Relaxed structures from a DFT study of the aqueous equilibrium [Cd(HO2)2(H2O)5] + HO2⁻ ⇌ [Cd(HO2)3(H2O)2]⁻ + 3 H2O; ligand, in any protonation state: peroxide

They can include metastable forms and fragments. Learned potentials proposed many of the starting structures.

A dissolved species (1 Cd, 7 H and 8 O atoms, charge -1, singlet), relaxed in B3LYP-D4 in a continuum of water:
16
pbc="F F F"
Cd 0.021 0.276 -0.084
O 0.116 -0.746 2.359
O 1.126 -1.775 2.228
O 2.186 1.744 1.319
O 1.021 2.123 0.509
O -2.157 -0.084 0.053
O -2.829 0.381 -1.165
O 1.423 -1.408 -0.248
O -0.492 0.866 -2.405
H -0.706 -1.259 2.464
H 2.885 1.628 0.653
H -3.224 1.226 -0.89
H 1.001 -2.106 -0.771
H 1.307 -1.729 1.199
H -0.226 0.143 -2.995
H -1.453 0.719 -2.225

A dissolved species (1 Cd, 5 H and 7 O atoms, charge -1, singlet), relaxed in B3LYP-D4 in a continuum of water:
13
pbc="F F F"
Cd -0.795 0.453 -0.157
O 0.022 -0.096 2.69
O -0.934 0.791 2.017
O -2.628 0.273 -1.279
O -2.305 0.31 -2.709
O 2.142 0.3 -0.844
O 1.011 1.158 -1.216
O 0.515 -1.523 0.392
H 1.317 -1.097 0.009
H 2.608 0.83 -0.173
H 0.521 -1.257 1.34
H -2.249 -0.633 -2.939
H 0.776 0.491 2.868

A dissolved species (1 Cd, 9 H and 9 O atoms, charge -1, singlet), relaxed in B3LYP-D4 in a continuum of water:
19
pbc="F F F"
Cd 0.479 -0.129 -0.027
O -1.198 1.634 -0.337
O -1.133 2.545 0.818
O 2.602 1.99 -0.565
O 2.097 0.794 -1.251
O 1.121 -2.258 0.278
O -0.125 -3.032 0.119
O -0.793 -1.215 -1.842
O -1.327 -0.967 1.45
O 0.968 1.454 1.652
H -0.915 2.192 -1.082
H 2.161 2.716 -1.038
H 0.168 -3.95 0.247
H -1.724 -0.943 -1.838
H -0.779 -2.092 -1.403
H -2.2 -0.716 1.111
H -1.2 -1.899 1.171
H 0.109 2.004 1.404
H 1.688 1.871 1.135

A dissolved species (1 Cd, 3 H and 6 O atoms, charge -1, singlet), relaxed in B3LYP-D4 in a continuum of water:
10
pbc="F F F"
Cd 0.233 0.059 0.047
O -0.022 -0.245 2.158
O 0.334 -1.631 2.473
O -0.12 1.986 -0.835
O -0.473 2.929 0.231
O 1.023 -1.085 -2.567
O 0.829 -1.585 -1.202
H -1.444 2.93 0.201
H 0.17 -1.281 -2.99
H -0.53 -2.076 2.484

A dissolved species (1 Cd, 7 H and 8 O atoms, charge -1, singlet), relaxed in B3LYP-D4 in a continuum of water:
16
pbc="F F F"
Cd -0.205 -0.244 0.083
O -2.554 0.054 1.998
O -1.123 -0.256 2.1
O 0.273 1.618 -1.028
O 1.701 1.934 -0.89
O 0.315 -2.177 -0.879
O 1.775 -2.319 -0.935
O 2.192 -0.202 0.751
O -2.532 -0.226 -0.679
H 2.336 -0.975 0.157
H 1.69 2.747 -0.357
H -2.732 0.588 -1.166
H -2.825 -0.057 0.251
H 1.984 -2.065 -1.851
H 2.303 0.592 0.179
H -2.596 0.988 2.266

A dissolved species (1 Cd, 9 H and 9 O atoms, charge -1, singlet), relaxed in B3LYP-D4 in a continuum of water:
19
pbc="F F F"
Cd -0.36 0.332 0.155
O -2.399 1.139 0.33
O -2.334 2.472 0.943
O 1.247 1.816 0.575
O 2.003 1.405 1.764
O 1.465 -1.334 -0.556
O 0.839 -1.944 -1.743
O 0.156 -0.433 2.409
O -1.304 -1.852 -0.298
O -0.116 0.401 -2.27
H 0.965 0.138 2.417
H -0.992 0.36 -2.682
H -2.113 -1.752 -0.823
H 2.206 -0.827 -0.93
H 2.8 0.992 1.388
H -2.215 3.058 0.177
H 0.236 -0.553 -2.278
H 0.486 -1.345 2.386
H -0.569 -2.07 -0.962

A dissolved species (1 Cd, 7 H and 8 O atoms, charge -1, singlet), relaxed in B3LYP-D4 in a continuum of water:
16
pbc="F F F"
Cd -0.279 -0.259 0.409
O 0.013 -0.679 -2.617
O -1.079 -0.56 -1.642
O -2.1 0.038 1.688
O -2.394 1.47 1.83
O 0.781 -1.797 1.604
O 1.968 -2.275 0.885
O 0.014 2.089 0.848
O 1.919 -0.106 -0.759
H -0.129 0.09 -3.194
H -3.106 1.615 1.183
H 1.649 -3.08 0.442
H -0.9 2.161 1.222
H 0.003 2.605 0.027
H 1.463 -0.357 -1.595
H 2.177 -0.955 -0.33

A dissolved species (1 Cd, 9 H and 9 O atoms, charge -1, singlet), relaxed in B3LYP-D4 in a continuum of water:
19
pbc="F F F"
Cd 0.252 0.454 -0.019
O 1.704 0.819 1.678
O 2.283 -0.45 2.146
O 1.03 -0.079 -2.969
O 1.558 0.712 -1.847
O -2.218 2.182 0.705
O -0.95 2.37 -0.016
O 1.005 -1.893 0.283
O -1.539 -0.275 1.541
O -1.251 -0.631 -1.672
H 1.849 -0.583 3.006
H 1.595 -0.871 -2.966
H -2.869 2.101 -0.014
H 1.597 -2.116 -0.451
H 1.6 -1.585 1.013
H -1.178 -0.245 2.44
H -1.981 0.602 1.408
H -1.943 0.005 -1.91
H -0.545 -0.516 -2.357

A dissolved species (1 Cd, 7 H and 8 O atoms, charge -1, singlet), relaxed in B3LYP-D4 in a continuum of water:
16
pbc="F F F"
Cd -0.315 -0.279 0.019
O 1.29 1.741 1.559
O 0.279 0.725 1.893
O 1.085 -2.528 0.109
O 0.059 -3.547 0.047
O 1.276 0.452 -1.335
O 1.26 1.92 -1.208
O -1.798 -1.831 -0.159
O -1.444 1.715 -0.977
H 0.9 2.551 1.928
H 1.498 -2.58 -0.772
H -0.785 -2.95 -0.026
H 1.418 2.038 -0.24
H -2.365 -1.804 0.626
H -1.809 2.291 -0.288
H -0.549 2.084 -1.175

A dissolved species (1 Cd, 7 H and 8 O atoms, charge -1, singlet), relaxed in B3LYP-D4 in a continuum of water:
16
pbc="F F F"
Cd 0.838 0.428 -0.126
O -0.231 0.932 1.751
O -1.419 0.059 1.74
O 2.583 2.551 1.064
O 2.58 1.744 -0.162
O -0.198 -1.602 -2.005
O 0.997 -0.739 -2.005
O -1.566 0.603 -0.991
O 0.26 -1.907 0.725
H -1.858 0.282 2.578
H 2.097 3.349 0.797
H -0.102 -2.102 -2.833
H -1.919 0.366 -0.111
H -1.47 -0.243 -1.473
H -0.076 -2.165 -0.157
H -0.515 -1.555 1.208

A dissolved species with 12 outer waters (1 Cd, 31 H and 20 O atoms, charge -1, singlet), relaxed in B3LYP-D4 in a continuum of water:
52
pbc="F F F"
Cd 0.647 -0.093 0.424
O 1.425 2.546 1.994
O 0.353 1.553 2.016
O 0.626 -1.879 -1.315
O -0.476 -2.754 -0.981
O 2.625 0.677 -0.275
O 2.485 2.121 -0.499
O -1.342 -1.073 0.69
O -0.091 1.658 -1.258
H 0.924 3.4 1.979
H 0.452 -1.6 -2.261
H -0.955 -2.163 -0.27
H 2.217 2.434 0.402
H -1.326 -1.407 1.604
H -0.666 2.194 -0.66
H 0.809 2.056 -1.196
O -3.67 -0.044 -2.469
H -3.589 0.185 -1.508
H -4.462 0.425 -2.773
O -1.655 2.723 0.738
H -2.368 2.057 0.603
H -0.964 2.253 1.292
O -0.187 4.802 1.861
H 0.124 5.455 1.215
H -0.902 4.313 1.403
O 1.637 -1.723 1.9
H 0.895 -1.855 2.538
H 1.693 -2.57 1.399
O -3.281 0.547 0.176
H -4.039 0.327 0.737
H -2.545 -0.12 0.424
O -1.342 0.967 -3.585
H -2.194 0.605 -3.24
H -0.89 1.315 -2.779
O 0.476 -0.983 -3.786
H 0.288 -1.61 -4.501
H -0.244 -0.292 -3.818
O -0.612 -1.789 3.491
H -0.732 -2.427 4.21
H -0.516 -0.901 3.928
O 3.123 -0.531 -2.573
H 2.279 -0.604 -3.056
H 2.906 -0.02 -1.734
O -0.169 0.713 4.411
H -0.948 1.202 4.714
H 0.052 1.1 3.499
O 3.755 -3.022 -1.402
H 3.007 -3.321 -0.849
H 3.467 -2.169 -1.802
O 1.62 -4.003 0.324
H 1.521 -4.881 0.721
H 0.757 -3.795 -0.104

A dissolved species with 12 outer waters (1 Cd, 31 H and 20 O atoms, charge -1, singlet), relaxed in B3LYP-D4 in a continuum of water:
52
pbc="F F F"
Cd -0.371 -0.312 0.687
O -0.595 -0.812 -2.356
O -1.43 -1.013 -1.176
O -2.185 0.377 1.841
O -2.635 1.669 1.322
O 0.725 -1.852 1.829
O 1.676 -2.527 0.946
O -0.038 2.016 0.721
O 1.597 -0.491 -0.783
H -0.805 0.122 -2.633
H -2.939 1.446 0.397
H 1.156 -3.319 0.635
H -0.981 2.238 0.911
H 0.216 2.464 -0.125
H 1.025 -0.709 -1.555
H 1.824 -1.346 -0.337
O -0.959 1.144 4.129
H -0.109 1.514 3.833
H -1.412 0.859 3.29
O 3.903 2.696 1.352
H 4.028 3.657 1.344
H 3.125 2.543 1.946
O -1.802 -3.63 -1.335
H -1.701 -2.64 -1.206
H -1.598 -3.731 -2.285
O 2.348 -0.509 3.381
H 1.732 -1.049 2.789
H 3.243 -0.722 3.077
O 0.856 3.077 -1.601
H 0.991 4.034 -1.664
H 1.764 2.666 -1.511
O 3.141 1.766 -1.152
H 2.689 0.907 -0.988
H 3.428 2.085 -0.263
O 1.688 2.082 2.867
H 1.08 2.071 2.092
H 1.936 1.135 3.024
O -3.233 0.952 -1.215
H -2.725 1.534 -1.813
H -2.656 0.137 -1.204
O 0.208 -4.635 0.153
H -0.53 -4.296 -0.427
H 0.711 -5.246 -0.406
O -1.116 1.781 -2.951
H -0.379 2.302 -2.545
H -1.13 2.027 -3.888
O -3.93 -1.536 1.225
H -3.309 -0.796 1.482
H -4.425 -1.737 2.031
O -1.052 -2.964 -4.037
H -0.184 -3.278 -4.334
H -0.86 -2.149 -3.516
